Relaxed point defects in Zn2BeSe3 (Cmc21)

Each is one defect in a periodic cell, named by the atoms that it adds and removes. Nearby atoms may have rearranged, and its site needn't be the most stable one. Unless it was free, the lattice is the bulk crystal's, which may come from another functional.

Sb in place of one Se atom (Be12SbSe35Zn24, charge +1), loosely relaxed in r2SCAN:
72
Lattice="-11.629 0 0 -5.8145 -10.0796 0 0 0 12.7313" pbc="T T T"
Se -11.674 -7.705 2.247
Se -5.857 -4.288 2.234
Se -11.594 -0.956 2.251
Sb -15.539 -7.889 2.365
Se -7.623 -7.891 2.433
Se -13.486 -4.595 2.44
Se -9.838 -4.569 2.443
Se -7.607 -1.268 2.435
Se -3.97 -1.187 2.435
Zn -9.789 -8.949 3.197
Be -11.652 -5.662 3.182
Zn -7.726 -5.535 3.217
Zn -9.706 -2.253 3.222
Be -5.797 -2.289 3.184
Zn -1.929 -2.263 3.208
Zn -13.49 -9.096 3.281
Zn -4.05 -5.495 3.277
Be -6.175 -9.203 3.365
Se -11.616 -5.748 5.431
Se -5.782 -2.379 5.438
Se -5.82 -9.103 5.487
Se -9.784 -8.868 5.624
Se -7.633 -5.507 5.643
Se -9.786 -2.158 5.645
Se -1.806 -2.161 5.63
Se -13.408 -8.913 5.691
Se -3.981 -5.47 5.691
Zn -15.48 -7.817 6.363
Be -11.603 -7.784 6.364
Zn -7.718 -7.815 6.407
Zn -13.478 -4.486 6.397
Zn -9.731 -4.495 6.393
Be -5.817 -4.414 6.377
Zn -7.673 -1.165 6.411
Be -11.608 -1.104 6.368
Zn -3.896 -1.126 6.387
Se -11.623 -7.682 8.612
Se -5.838 -4.323 8.62
Se -11.637 -0.989 8.607
Se -15.616 -7.914 8.795
Se -7.642 -7.914 8.825
Se -13.44 -4.563 8.825
Se -9.803 -4.552 8.83
Se -7.634 -1.222 8.833
Se -3.985 -1.193 8.822
Zn -13.512 -8.955 9.511
Be -5.817 -9.014 9.478
Zn -9.751 -8.94 9.549
Be -11.617 -5.643 9.533
Zn -3.937 -5.568 9.512
Be -5.802 -2.284 9.536
Zn -7.714 -5.577 9.57
Zn -9.748 -2.222 9.561
Zn -1.899 -2.232 9.557
Se -5.818 -9.115 11.729
Se -11.609 -5.741 11.798
Se -5.792 -2.374 11.795
Se -13.411 -8.893 11.939
Se -3.985 -5.475 11.944
Se -9.799 -8.866 11.999
Se -7.628 -5.52 12.015
Se -1.804 -2.162 12.008
Se -9.797 -2.144 12.008
Zn -15.533 -7.847 12.563
Zn -7.685 -7.863 12.68
Be -11.633 -7.788 12.694
Zn -13.51 -4.505 12.708
Zn -9.724 -4.483 12.722
Be -5.805 -4.422 12.694
Be -11.618 -1.056 12.674
Zn -7.684 -1.121 12.716
Zn -3.9 -1.125 12.71

Sb in place of one Se atom (Be12SbSe35Zn24, charge +3), relaxed in r2SCAN:
72
Lattice="-11.629 0 0 -5.8145 -10.0796 0 0 0 12.7313" pbc="T T T"
Zn -13.507 -4.538 0.02
Zn -9.746 -4.502 0.03
Be -5.843 -4.445 0.005
Zn -3.947 -1.163 0.033
Se -11.745 -1.096 2.062
Se -7.753 -7.884 2.342
Se -11.631 -7.667 2.255
Se -5.832 -4.342 2.271
Se -7.639 -1.202 2.443
Se -13.478 -4.629 2.467
Se -9.828 -4.513 2.498
Se -4.035 -1.217 2.479
Be -6.063 -9.14 2.685
Se -15.678 -8.025 2.746
Zn -9.786 -2.161 3.028
Zn -7.735 -5.564 3.125
Zn -1.968 -2.297 3.129
Zn -13.398 -8.988 3.23
Zn -9.779 -8.97 3.155
Be -11.621 -5.634 3.172
Zn -3.961 -5.54 3.249
Be -5.844 -2.3 3.187
Sb -5.266 -9.038 4.979
Se -11.585 -5.674 5.442
Se -9.945 -1.314 5.408
Se -5.891 -2.37 5.454
Se -9.753 -8.899 5.615
Se -7.514 -5.567 5.591
Se -1.873 -2.14 5.602
Se -13.278 -8.753 5.662
Se -3.946 -5.395 5.679
Be -11.509 -7.719 6.4
Zn -13.473 -4.458 6.443
Be -5.781 -4.383 6.433
Zn -3.986 -1.161 6.416
Zn -7.607 -0.954 6.439
Zn -15.281 -7.644 6.52
Zn -9.621 -4.952 6.529
Zn -7.947 -7.711 6.561
Be -11.743 -1.534 6.613
Se -11.597 -7.683 8.645
Se -5.815 -4.332 8.657
Se -11.673 -1.035 8.679
Se -13.443 -4.6 8.848
Se -9.786 -4.546 8.842
Se -7.626 -1.186 8.831
Se -4.009 -1.201 8.825
Se -15.588 -7.913 8.875
Se -7.62 -7.932 8.877
Be -5.782 -9.01 9.51
Zn -9.759 -8.974 9.597
Zn -13.491 -8.941 9.597
Be -11.613 -5.655 9.573
Zn -7.686 -5.562 9.604
Zn -3.937 -5.576 9.612
Be -5.811 -2.29 9.56
Zn -1.979 -2.29 9.592
Zn -9.696 -2.204 9.556
Se -5.862 -9.151 11.763
Se -11.616 -5.758 11.82
Se -5.82 -2.411 11.811
Se -9.853 -8.919 12.01
Se -7.654 -5.518 12.019
Se -9.811 -2.189 11.97
Se -1.89 -2.225 11.99
Se -13.45 -8.908 12.053
Se -4.015 -5.544 12.071
Zn -15.573 -7.904 12.505
Zn -7.771 -7.857 12.631
Be -11.682 -1.168 12.571
Be -11.634 -7.79 12.727
Zn -7.71 -1.175 12.721

Sb in place of one Se atom (Be12SbSe35Zn24, atomic moments summing to 0.6 μB), relaxed in r2SCAN:
72
Lattice="-11.629 0 0 -5.8145 -10.0796 0 0 0 12.7313" pbc="T T T"
Zn -9.725 -4.491 0.008
Se -11.654 -7.703 2.242
Se -5.857 -4.298 2.233
Se -11.641 -0.979 2.25
Sb -15.595 -7.904 2.409
Se -7.657 -7.918 2.447
Se -13.466 -4.579 2.439
Se -7.616 -1.261 2.435
Se -3.988 -1.191 2.445
Se -9.826 -4.562 2.452
Zn -13.497 -9.053 3.236
Zn -9.775 -8.939 3.18
Be -11.641 -5.66 3.167
Zn -7.719 -5.568 3.19
Zn -4.009 -5.496 3.243
Be -5.807 -2.292 3.165
Zn -1.917 -2.255 3.183
Zn -9.736 -2.23 3.189
Be -6.013 -9.108 3.298
Se -11.623 -5.751 5.432
Se -5.803 -2.387 5.431
Se -5.834 -9.116 5.493
Se -9.801 -8.877 5.626
Se -7.635 -5.52 5.633
Se -9.804 -2.154 5.632
Se -1.823 -2.165 5.626
Se -13.421 -8.906 5.675
Se -3.995 -5.483 5.68
Zn -15.516 -7.841 6.349
Be -11.617 -7.795 6.359
Zn -7.721 -7.839 6.398
Zn -13.501 -4.492 6.377
Zn -9.732 -4.492 6.369
Be -5.825 -4.422 6.37
Zn -7.691 -1.154 6.386
Be -11.634 -1.099 6.367
Zn -3.915 -1.133 6.374
Se -11.628 -7.683 8.612
Se -5.843 -4.329 8.622
Se -11.646 -0.991 8.616
Se -15.623 -7.916 8.795
Se -7.65 -7.918 8.826
Se -13.441 -4.563 8.814
Se -9.808 -4.552 8.818
Se -7.644 -1.217 8.821
Se -3.995 -1.192 8.818
Zn -13.52 -8.951 9.516
Be -5.821 -9.013 9.496
Be -11.621 -5.643 9.536
Zn -3.934 -5.572 9.517
Be -5.814 -2.284 9.531
Zn -9.755 -8.941 9.558
Zn -7.722 -5.584 9.573
Zn -9.752 -2.223 9.565
Zn -1.91 -2.234 9.562
Se -5.819 -9.121 11.74
Se -11.612 -5.746 11.8
Se -5.805 -2.38 11.789
Se -13.417 -8.891 11.938
Se -3.99 -5.485 11.94
Se -9.794 -8.876 12
Se -7.631 -5.526 12.013
Se -9.802 -2.152 12.008
Se -1.818 -2.166 12.005
Zn -15.531 -7.849 12.625
Zn -7.678 -7.872 12.715
Be -11.628 -7.8 12.701
Zn -13.52 -4.511 12.718
Be -5.806 -4.428 12.697
Be -11.631 -1.065 12.692
Zn -7.689 -1.118 12.721
Zn -3.916 -1.133 12.726

Sb in place of one Se atom (Be12SbSe35Zn24, charge +2, atomic moments summing to 0.6 μB), relaxed in r2SCAN:
72
Lattice="-11.629 0 0 -5.8145 -10.0796 0 0 0 12.7313" pbc="T T T"
Zn -7.687 -1.149 0.002
Se -5.867 -4.299 2.236
Se -11.664 -7.701 2.27
Se -11.597 -0.976 2.258
Sb -15.538 -7.936 2.425
Se -7.646 -7.897 2.448
Se -13.446 -4.578 2.439
Se -9.833 -4.569 2.449
Se -7.605 -1.278 2.449
Se -3.979 -1.191 2.446
Zn -9.796 -8.963 3.23
Be -11.633 -5.664 3.212
Zn -7.739 -5.548 3.232
Zn -3.992 -5.389 3.228
Zn -9.708 -2.263 3.239
Be -5.795 -2.294 3.208
Zn -1.941 -2.247 3.23
Be -6.193 -9.216 3.346
Zn -13.438 -9.115 3.308
Se -5.808 -9.097 5.473
Se -11.614 -5.754 5.455
Se -5.77 -2.384 5.453
Se -9.783 -8.874 5.649
Se -3.98 -5.511 5.642
Se -1.802 -2.163 5.642
Se -13.403 -8.918 5.705
Se -7.634 -5.511 5.65
Se -9.781 -2.155 5.659
Zn -15.474 -7.836 6.398
Be -11.602 -7.785 6.39
Zn -7.713 -7.817 6.416
Zn -13.478 -4.495 6.398
Zn -9.731 -4.49 6.403
Be -5.819 -4.425 6.363
Zn -7.665 -1.171 6.422
Be -11.597 -1.099 6.376
Zn -3.888 -1.128 6.409
Se -11.63 -7.686 8.643
Se -5.833 -4.323 8.611
Se -11.623 -0.976 8.623
Se -15.617 -7.909 8.825
Se -7.641 -7.912 8.837
Se -13.44 -4.559 8.828
Se -9.804 -4.551 8.835
Se -3.984 -1.192 8.838
Se -7.633 -1.217 8.852
Zn -13.522 -8.955 9.537
Be -5.821 -9.003 9.498
Be -11.617 -5.641 9.545
Zn -3.933 -5.557 9.505
Be -5.8 -2.282 9.541
Zn -9.75 -8.944 9.561
Zn -7.713 -5.575 9.568
Zn -9.745 -2.226 9.576
Zn -1.892 -2.22 9.553
Se -5.825 -9.103 11.778
Se -11.62 -5.745 11.81
Se -5.792 -2.369 11.802
Se -13.449 -8.882 12.021
Se -9.813 -8.866 12.009
Se -7.635 -5.516 12.015
Se -3.985 -5.431 11.954
Se -9.797 -2.147 12.022
Se -1.806 -2.144 12.004
Zn -15.564 -7.768 12.49
Be -11.634 -7.779 12.724
Zn -7.711 -7.848 12.705
Zn -13.492 -4.475 12.71
Zn -9.731 -4.487 12.73
Be -5.828 -4.409 12.698
Be -11.615 -1.066 12.694
Zn -3.9 -1.121 12.723

Sb in place of one Se atom (Be24SbSe71Zn48, charge -1), relaxed in r2SCAN:
144
Lattice="11.629 6.7197 6.3657 -11.629 6.7197 6.3657 0 -13.4395 6.3657" pbc="T T T"
Se -0.047 -1.025 2.247
Se -1.885 2.144 2.459
Sb 1.785 2.153 2.461
Be 0.002 -5.645 3.163
Zn -1.92 -2.253 3.176
Zn 1.904 -2.178 3.176
Be -0.114 1.003 3.212
Zn -3.971 1.138 3.181
Zn 3.946 1.138 3.195
Se 0.002 -5.73 5.43
Se -5.81 4.336 5.433
Se 5.814 4.341 5.432
Se -0.034 0.959 5.477
Se -1.821 -2.166 5.628
Se 1.816 -2.144 5.631
Se -4.013 1.195 5.63
Se -1.801 4.55 5.63
Se 4.029 1.189 5.668
Se 1.822 4.6 5.671
Be 0.018 -7.781 6.348
Zn 1.899 2.232 6.313
Zn -1.902 -4.494 6.358
Zn 1.908 -4.484 6.354
Zn -3.908 -1.134 6.363
Be -0.011 -1.074 6.372
Zn 3.924 -1.13 6.378
Zn -1.914 2.219 6.374
Be -5.817 2.29 6.353
Be 5.819 2.291 6.364
Zn -7.689 5.611 6.383
Zn -3.903 5.578 6.352
Zn 3.927 5.591 6.386
Zn 7.709 5.586 6.356
Be 0.006 5.66 6.365
Se -0.011 -7.649 8.612
Se -5.797 -4.335 8.603
Se 5.835 -4.32 8.615
Se 0.001 -0.989 8.634
Se -5.808 2.363 8.619
Se 5.819 2.382 8.629
Se -0.011 5.75 8.63
Se -3.986 -7.925 8.819
Se 4.023 -7.87 8.813
Se 1.824 -4.55 8.805
Se -1.82 -4.541 8.805
Se -7.617 -1.188 8.79
Se -3.997 -1.195 8.812
Se 4.005 -1.196 8.824
Se 7.64 -1.195 8.813
Se 9.802 2.14 8.806
Se -9.817 2.181 8.818
Se -1.817 2.168 8.823
Se 1.811 2.158 8.789
Se -7.591 5.495 8.818
Se -3.997 5.524 8.802
Se 3.999 5.523 8.83
Se 7.617 5.52 8.808
Se -1.796 8.884 8.808
Se 1.812 8.895 8.812
Be -5.812 -9.006 9.533
Zn -1.861 -8.953 9.543
Be 5.813 -9.007 9.519
Zn -7.689 -5.592 9.513
Zn -3.906 -5.591 9.55
Be -0.007 -5.63 9.523
Zn 3.942 -5.556 9.55
Be -5.813 -2.289 9.527
Be 5.826 -2.283 9.531
Zn -9.721 -2.201 9.51
Be 0.002 1.069 9.523
Zn 3.906 1.146 9.54
Be -5.805 4.408 9.526
Be 5.815 4.428 9.534
Zn 1.887 4.484 9.528
Be 0.007 7.797 9.539
Zn -3.895 7.863 9.544
Zn 1.903 -8.906 9.565
Zn 7.726 -5.575 9.557
Zn -1.908 -2.221 9.557
Zn 1.908 -2.229 9.555
Zn 9.742 -2.223 9.566
Zn -7.725 1.14 9.553
Zn -3.911 1.134 9.554
Zn 7.706 1.13 9.563
Zn -1.912 4.502 9.551
Zn 3.897 7.859 9.554
Se 0.008 -5.731 11.799
Se -5.808 -2.374 11.793
Se 5.833 -2.382 11.797
Se 0.008 0.981 11.79
Se -5.804 4.339 11.801
Se 5.823 4.339 11.797
Se 0.008 7.708 11.805
Se -7.6 -5.528 11.938
Se -9.812 -2.136 11.935
Se -3.987 -5.521 11.993
Se 4.006 -5.517 11.998
Se 7.64 -5.515 12
Se -1.815 -2.158 12.001
Se 1.822 -2.155 11.998
Se 9.831 -2.179 12.007
Se -7.625 1.196 11.997
Se -3.998 1.2 11.996
Se 4.002 1.201 11.989
Se 7.63 1.185 12.005
Se -1.81 4.56 11.995
Se 1.817 4.556 11.979
Se -3.997 7.918 11.995
Se 3.992 7.925 11.998
Se -1.821 11.274 11.992
Se 1.827 11.298 12.007
Zn -9.721 -4.493 12.7
Zn -1.891 -4.495 12.73
Zn 1.909 -4.491 12.728
Zn 9.772 -4.526 12.749
Be -5.811 -4.431 12.707
Be 5.818 -4.43 12.715
Zn 7.736 -1.152 12.742
Zn -7.73 -1.149 12.737
Zn -3.914 -1.133 12.735
Be 0.004 -1.067 12.713
Zn 3.934 -1.136 12.712
Zn -1.893 2.224 12.716
Zn 1.905 2.225 12.729
Be -5.813 2.296 12.715
Be 5.82 2.292 12.71
Zn -3.908 5.587 12.729
Zn 3.919 5.583 12.71
Be 0.005 5.655 12.708
Zn -1.901 8.945 12.727
Zn 1.9 8.964 12.741
Be -0.008 12.381 12.705
Se -5.766 -4.336 14.973
Se 5.781 -4.331 14.979
Se 0.001 -0.989 14.973
Se -0.006 5.75 14.969
Se -3.991 -1.185 15.182
Se 4.003 -1.207 15.158
Se -1.813 2.173 15.161
Se 1.825 2.166 15.168
Zn -1.905 -2.225 15.915
Zn 1.903 -2.209 15.932
Be -0.008 1.063 15.87
Se -0.005 0.964 18.107
